Relaxed structures: amorphous SiO2/HfO2 with an oxide layer of 75% Ce and 25% Nd

Each slab has the added oxide between SiO2 below and HfO2 above. Learned potentials melted, quenched and relaxed it. DFT then relaxed only its middle, for up to 12 steps.

A slab (Ce6Hf24Nd2O111Si24), relaxed in r2SCAN:
167
Lattice="10.5 0 0 0 10.5 0 0 0 30" pbc="T T F"
O 0.84 8.941 5.424
O 9.098 7.178 5.667
O 5.346 7.885 5.744
O 3.725 9.862 5.688
O 8.989 4.465 5.929
O 6.382 10.398 5.878
O 1.665 0.791 5.991
O 8.192 1.866 6.084
O 4.191 5.452 6.12
O 6.791 5.821 6.144
Si 2.143 9.735 6.129
O 2.261 3.598 6.156
Si 9.937 8.491 6.203
Si 5.168 9.394 6.311
O 8.937 9.77 6.293
Si 8.383 5.905 6.413
Si 5.375 6.476 6.542
Si 7.77 0.373 6.592
Si 1.586 2.216 6.753
Si 9.028 3.075 6.781
Si 2.922 4.879 6.947
O 0.037 2.566 6.959
O 1.899 6.135 7.186
O 2.336 8.826 7.49
O 10.449 7.977 7.658
O 5.347 9.317 7.94
O 8.534 5.994 8.039
Si 1.474 7.513 7.966
O 2.355 1.893 8.14
O 5.153 6.781 8.139
O 7.542 0.557 8.188
O 8.458 3.424 8.279
O 3.437 4.273 8.378
Si 8.52 4.809 9.149
Si 5.214 8.133 9.055
Si 2.932 2.97 9.193
O 1.785 7.318 9.524
O 10.006 4.706 9.73
O 6.691 8.285 9.817
O 4.011 2.252 10.129
O 4.026 8.251 10.063
O 7.324 4.836 10.196
O 1.802 3.58 10.252
Ce 7.463 0.53 10.356
O 8.984 7.107 10.684
Si 2.535 8.014 10.833
Si 0.489 4.24 10.898
Si 7.494 7.669 11.071
O 6.854 2.212 11.235
O 5.395 0.056 11.347
O 0.845 8.24 11.496
Si 6.621 4.99 11.646
O 9.278 0.793 11.651
O 5.154 4.386 11.725
Si 10.284 7.019 11.694
O 2.797 9.53 11.665
O 0.573 5.625 11.766
O 10.317 3.193 11.902
O 6.601 6.607 11.867
O 2.999 6.898 11.938
Ce 4.851 2.315 12.079
O 7.787 8.926 12.089
Si 4.294 9.886 12.329
Si 9.866 1.872 12.7
O 7.541 4.476 12.879
O 4.811 8.515 13.028
O 9.649 7.402 13.152
Si 3.717 7.286 13.332
O 3.935 0.581 13.378
O 0.68 1.313 13.519
Si 8.487 8.519 13.536
Ce 1.077 9.553 13.493
O 8.827 2.365 13.874
Si 7.661 3.452 14.141
O 4.4 6.07 14.054
O 9.359 9.693 14.222
O 6.201 2.72 14.335
O 2.658 8.105 14.309
O 7.499 7.981 14.649
O 3.121 2.937 15.191
O 8.111 4.502 15.346
Nd 6.125 6.16 15.384
O 1.48 10.044 15.413
Ce 1.471 1.897 15.758
Hf 4.92 2.242 16.018
O 10.091 7.121 16.214
Ce 3.497 9.221 16.35
O 3.372 0.822 16.485
Nd 8.905 8.959 16.492
O 6.088 0.701 16.629
O 5.595 4.062 16.566
Hf 9.312 5.454 16.718
O 4.903 7.696 16.669
O 0.265 4.069 16.941
O 0.049 0.822 17.133
O 7.509 7.119 17.187
O 4.763 2.219 18.312
O 8.218 5.055 18.392
O 2.39 9.455 18.407
O 2.64 5.433 18.524
Hf 6.109 7.72 18.529
O 4.95 9.415 18.492
O 7.576 9.476 18.489
Hf 6.123 0.597 18.646
O 7.562 2.132 18.633
O 1.927 2.251 18.593
Ce 6.2 3.98 18.618
Hf 0.959 0.339 18.795
Hf 1.146 4.19 18.771
O 5.323 5.894 18.775
O 0.075 6.12 18.924
O 10.388 8.846 18.851
Si 0.485 7.53 19.663
O 9.865 0.574 20.041
O 9.992 3.807 20.024
Hf 3.471 2.278 20.09
Hf 3.717 5.731 20.122
Hf 3.577 9.378 20.094
Hf 8.704 2.243 20.224
Hf 8.838 5.628 20.196
Hf 8.665 9.279 20.18
O 4.668 0.62 20.288
O 4.665 3.919 20.331
O 7.404 7.447 20.288
O 4.54 7.636 20.291
O 1.917 7.574 20.429
O 7.373 0.439 20.626
O 2.108 0.486 20.593
O 2.139 3.992 20.636
O 7.48 4.027 20.656
O 9.831 7.494 20.811
O 3.22 2.241 22.262
O 8.469 2.252 22.253
O 3.222 5.747 22.26
O 8.472 5.738 22.253
O 3.218 9.243 22.261
O 8.466 9.24 22.253
O 0.694 2.246 22.448
O 5.942 2.246 22.448
O 5.945 5.744 22.446
O 0.692 9.245 22.447
O 5.941 9.246 22.449
O 0.697 5.746 22.453
Hf 1.812 0.495 22.744
Hf 7.058 0.495 22.736
Hf 1.814 3.995 22.744
Hf 7.065 3.995 22.739
Hf 1.813 7.496 22.746
Hf 7.061 7.495 22.735
Hf 4.48 2.243 23.844
Hf 9.727 2.244 23.837
Hf 4.482 5.743 23.842
Hf 9.726 5.742 23.839
Hf 4.476 9.243 23.844
Hf 9.725 9.243 23.837
O 3.185 0.493 24.215
O 8.435 0.496 24.201
O 3.191 3.996 24.214
O 8.438 3.997 24.214
O 3.188 7.496 24.217
O 8.436 7.492 24.205
O 0.375 0.494 24.265
O 5.628 0.495 24.268
O 0.379 3.993 24.267
O 5.632 3.994 24.266
O 0.377 7.496 24.269
O 5.63 7.493 24.265

A slab (Ce6Hf24Nd2O111Si24), relaxed in r2SCAN:
167
Lattice="10.5 0 0 0 10.5 0 0 0 30" pbc="T T F"
O 9.739 0.756 5.46
O 1.187 9.284 5.59
O 9.006 8.667 5.788
O 8.738 3.546 5.887
O 8.251 6.157 5.871
Si 10.173 9.781 6.046
O 2.245 6.961 6.247
O 3.973 8.956 6.189
O 6.047 0.08 6.305
Si 9.345 2.083 6.37
O 5.645 2.652 6.396
O 3.972 4.904 6.396
O 6.487 8.022 6.458
Si 2.411 8.58 6.461
Si 8.047 7.609 6.585
Si 8.325 4.835 6.808
O 3.032 2.526 6.914
Si 5.438 9.182 6.864
O 0.265 2.458 7.037
Si 4.377 3.445 7.028
Si 6.451 1.424 7.108
O 8.058 1.578 7.231
Si 2.793 5.747 7.175
O 1.712 4.614 7.647
Si 1.647 2.975 7.669
O 6.914 4.845 7.655
O 10.213 9.863 7.667
O 9.506 5.06 7.921
O 2.159 9.079 7.997
O 8.411 7.379 8.194
O 3.34 6.514 8.487
O 5.422 9.258 8.507
O 5.941 1.275 8.641
O 4.755 3.789 8.588
O 0.404 7.352 8.59
Si 0.667 8.96 8.611
Si 9.608 6.411 8.819
Si 6.05 4.673 9.036
O 1.731 2.239 9.098
Si 5.519 0.001 9.544
O 5.601 6.05 9.729
O 9.756 2.968 9.935
Si 4.036 6.485 9.924
O 7.115 3.861 10.004
O 0.374 9.402 10.105
O 4.113 0.026 10.362
Si 0.75 2.464 10.419
O 9.542 6.095 10.384
O 3.855 7.927 10.583
O 6.613 10.441 10.73
Si 8.39 3.266 10.797
O 3.324 5.363 10.826
O 0.534 1.121 11.345
Si 3.686 9.321 11.365
O 8.123 1.878 11.585
O 1.253 3.461 11.601
Si 0.676 9.994 11.566
O 2.207 9.61 11.887
Si 6.805 0.982 11.966
O 8.788 4.274 12.033
Si 9.266 5.858 11.963
O 5.61 2.114 12.136
O 8.041 6.874 12.336
Ce 2.507 5.077 12.699
O 4.554 9.193 12.72
O 10.27 9.434 12.741
O 0.05 5.936 12.949
O 6.936 0.218 13.344
O 3.462 6.843 13.524
Ce 0.011 2.525 13.631
Si 5.102 2.556 13.621
O 4.281 3.951 13.711
Si 7.553 7.233 13.846
Si 4.433 8.079 13.91
O 1.268 0.675 14.137
O 5.97 7.554 14.141
O 4.105 1.43 14.21
O 9.242 1.031 14.379
O 1.536 3.947 14.39
O 8.396 8.462 14.521
O 6.358 2.559 14.696
O 7.908 5.939 14.74
Hf 10.272 9.659 14.768
O 9.508 3.767 15.123
Hf 2.888 0.278 15.185
Hf 7.383 0.713 15.233
O 3.706 8.846 15.184
Ce 10.379 5.729 15.362
O 0.431 7.781 15.421
Nd 3.284 3.904 16.118
O 6.302 9.75 16.071
Nd 7.345 4.124 16.167
O 1.944 5.784 16.399
O 1.329 9.936 16.352
O 8.961 10.056 16.368
O 5.256 5.134 16.625
O 2.767 1.64 16.664
Ce 7.532 8.274 16.763
O 7.749 1.876 16.91
O 8.811 6.235 17.105
Ce 2.122 7.826 17.112
Hf 1.639 0.712 18.131
O 0.072 2.034 18.131
Hf 8.902 0.795 18.199
O 3.088 9.744 18.395
O 3.669 3.934 18.48
O 7.625 9.641 18.539
O 7.195 4.309 18.626
O 10.439 4.619 18.708
Ce 5.127 5.548 18.713
O 0.852 7.523 18.693
O 6.77 7.121 18.829
O 0.025 10.075 18.754
O 3.691 7.206 18.998
Hf 8.809 5.625 19.053
O 2.053 1.759 19.814
O 8.574 1.873 19.855
O 5.347 1.962 20.041
Hf 0.201 3.199 20.004
Hf 3.627 8.829 20.071
Hf 3.593 2.975 20.242
O 8.99 7.252 20.183
Hf 0.05 8.643 20.171
Hf 7.295 8.574 20.201
Hf 6.996 3.003 20.266
O 5.448 9.387 20.634
O 1.855 4.168 20.733
O 8.849 4.326 20.718
O 5.33 4.479 20.689
O 1.846 9.421 20.761
O 8.874 9.7 20.78
O 0.101 3.135 22.348
O 0.116 8.385 22.346
O 3.636 8.387 22.343
O 7.126 8.384 22.348
O 3.626 3.135 22.35
O 7.114 3.133 22.353
O 0.117 0.413 22.539
O 3.621 0.414 22.537
O 7.12 0.414 22.546
O 0.118 5.66 22.546
O 3.624 5.662 22.547
O 7.12 5.663 22.552
Hf 5.372 4.549 22.839
Hf 8.866 4.548 22.837
Hf 1.869 4.554 22.83
Hf 1.87 9.804 22.823
Hf 5.372 9.8 22.827
Hf 8.868 9.799 22.829
Hf 0.113 1.886 23.931
Hf 3.618 1.885 23.931
Hf 7.116 1.886 23.939
Hf 0.122 7.138 23.932
Hf 3.627 7.14 23.931
Hf 7.124 7.14 23.938
O 1.867 0.745 24.349
O 1.86 3.184 24.298
O 5.366 3.182 24.316
O 8.859 3.183 24.314
O 1.877 8.438 24.295
O 5.377 8.436 24.306
O 8.873 8.435 24.309
O 5.363 0.739 24.354
O 8.869 0.74 24.356
O 1.873 5.998 24.355
O 5.371 5.994 24.363
O 8.875 5.992 24.36

A slab (Ce6Hf24Nd2O111Si24), relaxed in r2SCAN:
167
Lattice="10.5 0 0 0 10.5 0 0 0 29" pbc="T T F"
O 0.157 7.94 5.121
O 8.508 2.124 5.154
O 2.84 7.321 5.204
O 8 7.351 5.165
O 0.565 1.267 5.308
O 2.162 9.77 5.318
O 5.884 2.443 5.393
O 5.411 6.386 5.369
O 3.276 1.653 5.525
O 7.429 4.682 5.522
O 9.048 9.944 5.519
Si 1.643 8.293 5.701
Si 9.534 1 5.787
Si 7.337 3.072 5.827
Si 6.974 6.236 5.84
Si 9.2 8.319 5.771
Si 1.981 0.748 5.934
Si 3.934 6.487 6.063
Si 4.66 1.943 6.343
O 3.195 5.057 6.288
O 4.979 0.571 7.159
O 1.437 8.235 7.298
O 9.583 1.3 7.39
O 7.467 2.858 7.435
O 4.41 3.12 7.432
O 7.012 6.582 7.442
O 9.196 7.953 7.373
O 4.149 7.168 7.505
O 1.915 0.639 7.579
Si 3.121 4.091 7.576
O 1.792 3.168 7.708
O 7.395 0.229 8.005
Si 8.22 1.629 8.193
Si 5.835 0.018 8.412
Si 8.152 7.243 8.402
Si 1.863 1.843 8.671
O 5.326 9.035 8.766
O 3.4 4.956 8.888
Si 1.362 8.062 8.894
Si 4.3 7.811 8.956
O 8.847 5.989 9.132
O 0.915 6.525 9.201
O 10.412 4.006 9.451
O 2.858 8.338 9.487
O 7.692 8.236 9.579
O 0.613 1.571 9.66
O 3.095 2.056 9.674
O 8.548 2.116 9.72
O 0.425 9.093 9.726
O 5.738 0.869 9.789
Si 10.246 5.576 9.803
O 4.746 6.744 10.117
Si 10.053 2.63 10.213
Si 4.09 5.252 10.319
O 5.213 4.156 10.794
Si 7.754 8.543 11.187
Si 5.581 0.308 11.328
Si 0.163 9.308 11.336
O 2.861 4.909 11.362
O 10.202 5.61 11.407
O 3.974 0.164 11.513
O 9.066 9.473 11.497
Ce 3.772 2.623 11.564
O 6.477 9.501 11.551
O 9.922 2.768 11.809
O 0.878 0.056 12.109
O 7.864 7.222 12.06
O 0.894 8.026 12.08
O 5.873 1.659 12.199
Nd 7.553 3.212 12.192
Ce 2.81 9.229 12.839
Ce 1.184 5.852 12.894
O 3.171 6.92 13.286
O 2.559 2.642 13.402
O 4.41 4.529 13.74
O 8.453 1.728 13.844
O 5.76 6.924 13.823
Ce 10.468 1.615 13.889
O 4.52 9.507 13.852
O 7.451 4.397 14.008
Si 4.39 6.153 14.085
Ce 7.89 6.595 14.173
O 10.093 5.854 14.281
Si 3.296 3.567 14.568
O 1.712 9.497 14.684
O 2.196 4.746 14.911
O 7.485 8.645 15.242
O 10.191 3.244 15.317
O 1.406 1.315 15.711
O 4.039 2.827 15.744
O 4.189 6.456 15.681
Ce 5.424 8.91 15.652
Nd 7.681 2.819 15.957
Si 2.014 10.312 16.054
O 6.314 0.468 16.272
Hf 10.111 5.117 16.32
O 8.208 5.806 16.279
O 3.608 10.367 16.337
O 0.883 6.682 16.432
O 9.3 1.084 16.651
Hf 2.682 5.726 16.791
Hf 8.056 10.078 17.083
Hf 0.523 2.242 17.344
O 1.341 4.162 17.315
O 1.152 9.828 17.332
Hf 4.544 1.423 17.424
O 9.194 8.452 17.479
O 6.102 2.764 17.7
O 9.386 3.569 17.673
O 6.406 8.369 17.67
O 2.658 7.464 17.848
O 2.641 2.034 18.031
Hf 0.583 8.018 18.013
Hf 7.842 6.932 18.241
O 3.597 5.136 18.539
O 9.742 6.064 18.452
O 6.71 5.422 18.775
O 4.852 0.149 18.863
O 7.605 10.464 18.89
Hf 2.611 3.556 19.405
Hf 6.322 3.696 19.475
O 0.658 2.685 19.568
Hf 9.917 4.324 19.593
Hf 6.107 9.305 19.561
Hf 2.867 6.772 19.699
O 1.356 5.17 19.855
O 1.151 7.855 19.918
O 4.464 2.928 19.998
O 8.135 3.16 20.022
O 4.541 7.811 20.048
O 7.723 7.842 19.969
O 2.752 4.029 21.668
O 6.249 4.035 21.666
O 9.751 4.03 21.663
O 2.753 9.277 21.667
O 6.25 9.284 21.664
O 9.747 9.28 21.665
O 2.75 1.5 21.86
O 6.249 1.508 21.858
O 9.751 1.503 21.86
O 2.75 6.75 21.861
O 6.25 6.758 21.865
O 9.75 6.752 21.855
Hf 1.001 2.617 22.15
Hf 4.499 2.62 22.149
Hf 8.001 2.621 22.147
Hf 1.001 7.866 22.147
Hf 8.001 7.871 22.148
Hf 4.499 7.869 22.151
Hf 6.249 0.034 23.248
Hf 9.749 0.032 23.25
Hf 9.749 5.283 23.247
Hf 2.749 0.03 23.252
Hf 2.749 5.28 23.253
Hf 6.249 5.284 23.253
O 1 3.987 23.621
O 4.501 3.988 23.624
O 8 3.989 23.621
O 0.998 9.236 23.618
O 4.501 9.238 23.625
O 8 9.239 23.623
O 1 1.178 23.679
O 4.499 1.18 23.676
O 7.999 1.181 23.673
O 0.997 6.429 23.676
O 4.498 6.43 23.68
O 8.003 6.431 23.675

A slab (Ce6Hf24Nd2O111Si24), relaxed in r2SCAN:
167
Lattice="10.5 0 0 0 10.5 0 0 0 30" pbc="T T F"
O 2.934 7.616 5.265
O 2.021 5.082 5.418
O 2.283 10.496 5.633
O 10.009 3.853 5.783
O 4.697 5.555 5.823
Si 3.159 6.142 5.948
O 1.854 2.555 6.038
O 7.084 4.106 6.039
Si 2.674 8.983 6.146
Si 1.091 3.98 6.216
O 6.705 0.15 6.397
Si 2.622 1.268 6.616
O 4.266 1.364 6.604
Si 8.585 3.684 6.63
O 9.384 10.019 6.593
Si 6.032 5.204 6.713
O 4.204 9.258 6.724
Si 5.177 0.056 7.003
O 8.49 2.088 6.974
O 6.965 6.523 6.966
O 1.292 8.655 6.978
Si 8.154 0.487 7.124
O 9.471 7.399 7.196
Si 10.236 8.835 7.389
O 2.877 6.383 7.536
O 1.141 4.42 7.783
O 8.774 4.814 7.81
Si 8.352 6.4 7.829
O 2.164 1.002 8.176
O 5.543 4.683 8.186
Si 2.068 5.465 8.599
O 5.476 10.496 8.566
O 8.065 0.122 8.702
O 10.206 9.215 8.97
O 3.154 4.546 9.372
O 8.027 6.798 9.35
O 1.208 6.438 9.503
Si 4.737 4.765 9.594
Si 2.396 0.94 9.786
Si 9.047 10.072 9.838
Si 5.149 10.337 10.144
O 3.934 0.895 10.284
O 4.85 6.226 10.266
O 1.826 10.039 10.316
O 4.903 8.744 10.409
O 1.759 2.289 10.45
O 5.242 3.638 10.636
O 9.764 0.621 10.836
Ce 1.002 8.114 10.771
O 8.354 8.96 10.752
Si 8.244 7.341 10.86
O 6.202 0.234 11.305
Si 5.267 7.411 11.257
O 9.598 6.761 11.484
O 6.838 7.098 11.676
Si 1.838 2.703 12.023
Si 4.931 3.365 12.22
Si 10.454 0.293 12.307
O 1.929 6.958 12.318
O 3.387 2.898 12.48
O 0.291 9.253 12.466
O 1.141 1.356 12.732
O 0.995 3.905 12.669
O 4.489 7.488 12.672
O 5.982 2.281 12.799
Si 5.836 0.645 12.877
O 5.199 4.709 13.064
O 4.437 0.176 13.432
Si 3.052 7.391 13.417
O 9.387 0.701 13.467
Ce 0.054 5.891 13.623
O 9.001 4.144 13.665
O 6.961 0.02 13.877
O 8.612 6.69 13.945
Ce 7.165 5.297 13.96
O 2.601 8.635 14.339
O 2.864 6.199 14.498
Si 8.373 0.072 14.627
Ce 10.326 2.664 14.694
O 8.867 9.187 15.234
O 0.669 4.6 15.348
Nd 3.549 0.216 15.545
Ce 3.576 4.159 15.534
O 4.451 2.414 15.614
O 8.567 1.284 15.695
O 1.678 2.009 15.742
O 5.813 4.907 15.723
O 0.177 6.946 15.932
O 8.292 5.043 16.218
Hf 2.236 7.556 16.16
O 3.669 8.729 16.775
O 10.005 3.033 16.88
Si 6.887 4.551 16.914
Hf 9.742 8.621 16.946
O 1.056 9.29 16.857
O 2.98 5.865 16.961
O 6.937 2.98 17.235
Hf 10.111 5.206 17.197
O 5.492 0.334 17.609
O 3.216 3.537 17.743
Hf 8.534 1.726 17.766
Hf 1.445 2.394 17.753
O 8.508 10.073 17.837
O 2.813 1.006 18.059
O 9.256 6.964 18.101
O 6.508 5.392 18.203
Ce 4.87 2.152 18.579
O 1.029 4.343 18.633
O 1.467 7.238 18.674
O 10.367 1.472 18.808
Nd 2.813 9.322 18.798
O 9.062 4.408 18.919
Hf 2.997 5.493 18.992
Hf 6.795 9.941 19.01
O 7.22 1.418 19.268
O 4.078 7.146 19.27
Hf 7.889 6.064 19.437
O 6.873 7.867 19.398
O 4.431 4.365 19.922
O 4.849 9.768 19.926
O 10.469 9.393 20.115
Hf 0.029 4.112 20.513
Hf 0.625 7.538 20.494
O 4.221 1.786 20.616
Hf 5.239 7.889 20.677
Hf 10.418 0.821 20.799
O 1.373 2.365 20.831
O 1.798 5.655 20.761
O 9.597 6.021 20.886
O 2.419 8.681 20.996
O 9.263 2.488 21.138
O 7 5.246 21.056
O 7.021 9.937 21.058
Hf 5.228 4.398 21.747
Hf 5.308 0.524 21.769
O 4.34 6.37 21.891
O 6.189 2.656 22.118
O 6.74 7.561 22.2
O 1.193 0.371 22.424
O 4.72 9.063 22.426
O 9.204 0.346 22.548
O 0.829 4.227 22.549
O 1.047 7.487 22.564
Hf 2.405 2.235 22.686
Hf 8.01 2.092 22.838
O 3.453 4.053 22.839
Hf 8.043 5.915 22.804
O 9.09 7.705 22.802
Hf 2.347 5.848 22.864
Hf 2.636 9.272 22.873
O 8.699 4.011 23.043
O 3.631 0.696 23.111
O 6.703 0.508 23.207
Hf 7.706 9.215 23.209
O 6.134 5.428 23.584
Hf 5.261 7.292 23.663
O 3.266 7.438 23.924
Hf 0.012 0.445 24.137
Hf 10.336 4.06 24.244
O 1.224 2.277 24.349
Hf 10.45 7.598 24.263
O 9.22 2.095 24.531
O 1.305 9.323 24.503
O 1.216 5.702 24.572
O 9.24 5.886 24.584
O 6.536 8.418 24.614
O 9.278 9.355 24.688

A slab (Ce6Hf24Nd2O111Si24), relaxed in r2SCAN:
167
Lattice="10.5 0 0 0 10.5 0 0 0 30" pbc="T T F"
O 0.076 7.246 5.466
O 2.615 6.814 5.642
O 3.907 4.44 6.047
O 7.717 6.801 5.995
O 5.443 2.107 6.133
O 1.752 9.341 6.108
O 6.523 4.466 6.184
Si 1.427 7.761 6.218
O 3.986 0.092 6.292
O 5.176 6.732 6.284
Si 9.23 7.217 6.395
Si 3.738 6.014 6.474
O 6.92 10.473 6.478
Si 5.208 3.607 6.61
O 9.103 8.836 6.581
Si 5.449 0.635 6.812
Si 6.545 5.991 6.751
Si 2.524 10.424 7.04
Si 8.323 10.082 7.249
O 1.488 1.186 7.266
O 9.539 5.99 7.439
O 9.348 0.839 7.451
O 10.342 3.313 7.48
O 1.266 7.563 7.834
Si 0.108 1.765 7.96
O 3.376 6.123 8.059
O 5.057 3.62 8.226
Si 10.142 4.735 8.26
O 5.37 0.556 8.431
O 6.45 5.825 8.402
O 2.964 9.984 8.558
O 7.96 9.428 8.675
Si 2.001 6.512 8.831
O 1.083 5.178 8.87
Si 5.653 4.68 9.289
Si 4.172 0.146 9.437
O 0.437 1.905 9.493
O 9.194 4.412 9.561
O 3.6 1.437 10.195
O 4.775 5.726 10.248
Si 8.505 9.438 10.246
O 4.675 9.539 10.446
O 6.412 3.829 10.481
O 2.173 6.469 10.466
O 9.675 0.037 10.637
O 9.055 8.052 10.777
Si 10.46 1.381 10.93
O 2.379 3.555 10.867
Si 9.454 4.179 11.14
O 7.253 10.087 11.062
Si 1.889 5.045 11.333
Si 2.735 2.054 11.394
O 9.593 2.615 11.546
O 6.198 7.809 11.504
Si 5.884 9.395 11.507
O 0.243 5.081 11.581
Si 5.064 6.641 11.594
O 1.358 1.253 11.751
Si 6.659 4.234 12.056
O 8.257 4.777 12.082
O 3.836 7.409 12.272
O 5.805 5.533 12.538
O 3.683 1.896 12.743
O 2.578 5.128 12.769
O 5.429 10.191 12.832
Nd 9.739 7.373 12.851
O 6.434 3.284 13.305
O 1.108 8.729 13.448
Si 4.374 0.607 13.624
Hf 2.591 6.93 13.765
O 3.188 10.143 14.053
O 0.746 6.259 14.322
O 8.257 7.139 14.457
Ce 4.104 3.587 14.701
O 4.06 5.991 14.716
Si 1.823 9.533 14.68
O 5.059 1.38 14.845
Nd 7.557 4.761 15.013
O 0.997 0.275 15.346
O 7.754 10.037 15.423
O 2.367 8.199 15.556
O 2.622 2.45 15.878
O 8.223 2.662 15.988
O 5.502 3.869 16.059
O 6.525 6.371 16.242
Hf 7.663 8.113 16.165
Ce 6.886 1.089 16.336
O 9.401 5.082 16.379
Si 1.701 1.227 16.533
Ce 0.531 6.51 16.53
O 2.511 5.412 16.733
Ce 4.512 6.758 16.692
O 9.564 8.288 16.817
O 5.822 8.825 16.851
O 2.543 0.124 17.332
O 0.726 2.161 17.508
Ce 9.261 3.528 17.947
Ce 2.494 3.853 18.316
O 7.25 2.301 18.354
O 4.301 2.61 18.528
O 0.546 5.007 18.489
O 4.477 5.266 18.533
O 0.934 7.68 18.46
O 7.666 7.711 18.474
O 4.04 7.857 18.545
O 7.735 10.264 18.477
O 7.6 4.904 18.617
Hf 9.452 8.937 18.816
O 0.551 10.188 18.807
Hf 2.452 9.249 18.898
Hf 5.921 3.774 19.04
Hf 5.965 8.992 18.959
O 4.355 10.29 18.964
O 9.453 2.263 19.834
O 2.23 2.315 19.999
Hf 7.654 1.113 20.12
Hf 0.715 6.338 20.138
Hf 7.762 6.31 20.108
Hf 0.58 1.123 20.185
Hf 4.091 1.319 20.164
Hf 4.096 6.5 20.202
O 9.5 7.562 20.241
O 5.919 7.498 20.309
O 2.417 7.639 20.448
O 5.915 2.316 20.491
O 2.476 5.066 20.453
O 5.958 5.012 20.647
O 9.447 5.113 20.631
O 6.188 10.227 20.625
O 9.329 10.306 20.623
O 2.409 10.375 20.611
O 0.697 0.96 22.274
O 4.187 0.959 22.274
O 7.693 0.955 22.272
O 0.7 6.207 22.255
O 4.183 6.207 22.257
O 7.693 6.201 22.253
O 0.695 3.677 22.467
O 4.195 3.678 22.467
O 7.695 3.672 22.458
O 0.698 8.931 22.457
O 4.193 8.932 22.457
O 7.695 8.927 22.451
Hf 2.445 4.795 22.746
Hf 5.946 4.789 22.741
Hf 9.445 4.788 22.741
Hf 5.945 10.045 22.75
Hf 9.447 10.044 22.75
Hf 2.445 10.05 22.755
Hf 0.697 7.455 23.842
Hf 4.193 7.456 23.843
Hf 7.695 7.453 23.837
Hf 0.695 2.208 23.862
Hf 4.195 2.208 23.861
Hf 7.695 2.206 23.858
O 2.444 0.912 24.237
O 5.945 0.909 24.227
O 9.445 0.907 24.23
O 2.443 6.162 24.221
O 5.943 6.16 24.208
O 9.446 6.157 24.209
O 2.445 3.357 24.28
O 5.948 3.354 24.28
O 9.441 3.353 24.279
O 2.445 8.605 24.274
O 5.947 8.601 24.269
O 9.444 8.598 24.267
